Relaxed surfaces of ThO (Fm-3m)

Miller indices refer to the conventional cell with roughly a = 5.2 Å. A slab's termination, or an adsorbate's site, needn't be the most stable one. Unless it was free, the lattice is the bulk crystal's, which may come from another functional.

A (100) slab (6 O and 6 Th atoms), relaxed in r2SCAN+rVV10:
12
Lattice="3.5824 0 0 0 3.5824 0 0 0 28.2858" pbc="T T F"
O 1.791 1.791 7.701
Th 0 0 7.884
Th 1.791 1.791 10.338
O 0 0 10.357
Th 0 0 12.888
O 1.791 1.791 12.854
O 0 0 15.432
Th 1.791 1.791 15.398
Th 0 0 17.948
O 1.791 1.791 17.929
Th 1.791 1.791 20.402
O 0 0 20.585

A (111) slab (5 O and 5 Th atoms), relaxed in r2SCAN+rVV10 with the first 4 atoms held:
10
Lattice="3.5824 0 0 -1.7912 3.1025 0 0 0 28.7827" pbc="T T F"
Th 0 2.068 12.198
O 0 0 13.66
Th 1.791 1.034 15.123
O 0 2.068 16.585
O 0 2.068 8.219
Th 0 0 9.244
O 1.791 1.034 10.601
Th 0 0 18.05
O 1.791 1.034 19.507
Th 0 2.068 20.947

A (311) slab (20 O and 20 Th atoms), relaxed in r2SCAN+rVV10:
40
Lattice="3.5824 0 0 0 11.8816 0 0 0 30.8956" pbc="T T F"
O 0 1.381 8.216
Th 1.791 2.774 8.541
Th 0 8.672 8.72
O 0 4.204 9.12
O 1.791 10.336 9.26
Th 1.791 5.87 10.063
Th 0 11.784 10.084
O 1.791 1.587 10.582
O 0 7.474 10.878
Th 0 3.232 11.609
Th 1.791 9.139 11.618
O 0 10.748 12.417
O 1.791 4.811 12.466
Th 1.791 0.546 13.102
Th 0 6.454 13.178
O 0 2.2 13.886
O 1.791 8.1 13.888
Th 1.791 3.774 14.727
Th 0 9.71 14.687
O 1.791 11.363 15.393
O 0 5.379 15.503
Th 0 1.087 16.168
Th 1.791 7.032 16.209
O 1.791 2.661 17.01
O 0 8.642 17.008
Th 1.791 10.288 17.717
Th 0 4.315 17.794
O 0 0.05 18.429
O 1.791 5.994 18.479
Th 1.791 1.628 19.287
Th 0 7.603 19.277
O 1.791 9.268 20.017
O 0 3.274 20.313
Th 1.791 4.958 20.812
Th 0 10.872 20.833
O 0 6.406 21.636
O 1.791 0.657 21.775
Th 1.791 8.07 22.176
Th 0 2.087 22.355
O 1.791 3.48 22.68

A (211) slab (30 O and 30 Th atoms), relaxed in r2SCAN+rVV10 with the first 24 atoms held:
60
Lattice="3.5824 0 0 0 17.5503 0 0 0 31.1324" pbc="T T F"
Th 1.791 2.925 12.981
O 1.791 7.313 12.981
Th 1.791 11.7 12.981
O 1.791 16.088 12.981
Th 0 0 14.015
O 0 4.388 14.015
Th 0 8.775 14.015
O 0 13.163 14.015
O 1.791 1.463 15.049
Th 1.791 5.85 15.049
O 1.791 10.238 15.049
Th 1.791 14.625 15.049
Th 0 2.925 16.083
O 0 7.313 16.083
Th 0 11.7 16.083
O 0 16.088 16.083
Th 1.791 0 17.117
O 1.791 4.388 17.117
Th 1.791 8.775 17.117
O 1.791 13.163 17.117
O 0 1.463 18.152
Th 0 5.85 18.152
O 0 10.238 18.152
Th 0 14.625 18.152
Th 0 0.253 7.881
O 0 13.367 8.249
Th 1.791 14.773 8.678
O 1.791 1.606 8.825
Th 1.791 5.956 9.002
O 1.791 10.379 9.247
Th 0 11.689 9.831
O 0 16.042 9.758
Th 0 2.933 9.861
O 0 7.451 9.851
O 1.791 13.163 10.652
Th 1.791 0.004 10.872
O 1.791 4.372 10.886
Th 1.791 8.718 10.92
O 0 10.216 11.827
Th 0 5.838 11.944
Th 0 14.626 11.928
O 0 1.413 11.982
Th 1.791 2.95 19.223
Th 1.791 11.705 19.179
O 1.791 16.118 19.166
O 1.791 7.308 19.344
Th 0 0.001 20.206
Th 0 8.814 20.218
O 0 4.431 20.293
O 0 13.163 20.424
O 1.791 1.437 21.239
Th 1.791 14.676 21.258
Th 1.791 5.783 21.355
O 1.791 10.167 21.404
O 0 7.16 21.831
Th 0 11.597 22.219
O 0 15.964 22.33
Th 0 2.849 22.397
O 1.791 12.9 22.833
Th 1.791 17.498 23.156
